Sc4Te3S9 (Cm)

Sc4Te3S9 was built from ScTe3 (Cmcm; itself a constructed crystal) by replacing 75% of the Te by S in an ordered pattern.

Method
We optimised the atoms and lattice with plane-wave r2SCAN+D3(BJ) in VASP, keeping the symmetry.

Computing times, on virtual CPUs of a shared Intel Xeon server
Method | k-points | One run
r2SCAN+D3(BJ) (VASP) | 5×5×3 | not given
r2SCAN+D3(BJ) (GPAW) | 5×5×3 | 7.5 min on 8 CPUs
OFR2 (VASP) | 5×5×3 | not given
One run is the wall time to compute the 16-atom cell from scratch, at fixed geometry with those k-points, plus any analysis of its bands, orbitals and charges, which differs between methods.

The formation energy's elemental references include the S8 molecule. The density of states is a broadened average over interpolated bands, and can be 20% or more from the value at the Fermi level itself.

Structure
The crystal is monoclinic (Cm). Its primitive cell in POSCAR format:
Sc4Te3S9
1.0
-3.7738 0.0005 3.6981
3.7738 -0.0005 3.6981
1.8849 11.6129 0
Sc S Te
4 9 3
Direct
0.9747 0.7753 0.3549
0.4529 0.2971 0.3548
0.5347 0.7151 0.6394
0.0349 0.2153 0.6394
0.0225 0.7275 0.5827
0.5187 0.2313 0.5824
0.4826 0.7754 0.4142
0.9746 0.2674 0.4142
0.168 0.582 0.1717
0.828 0.922 0.8283
0.3361 0.4139 0.8294
0.668 0.582 0.1715
0.168 0.082 0.1715
0.6597 0.0903 0.1381
0.8412 0.4147 0.8538
0.3353 0.9088 0.8538

Properties
Method | Formation energy (eV/atom) | Volume per atom (Å³) | Density of states within 0.4 eV of E_F (states/eV per atom)
r2SCAN+D3(BJ) | −1.231 | 20.26 | 0.18

It has no band gap in r2SCAN+D3(BJ), and the states at the Fermi level are mainly Te p and S p.

Stability
Its r2SCAN+D3(BJ) energy of mixing from ScTe3 and ScS3 in the Cmcm structure is −60 meV/atom.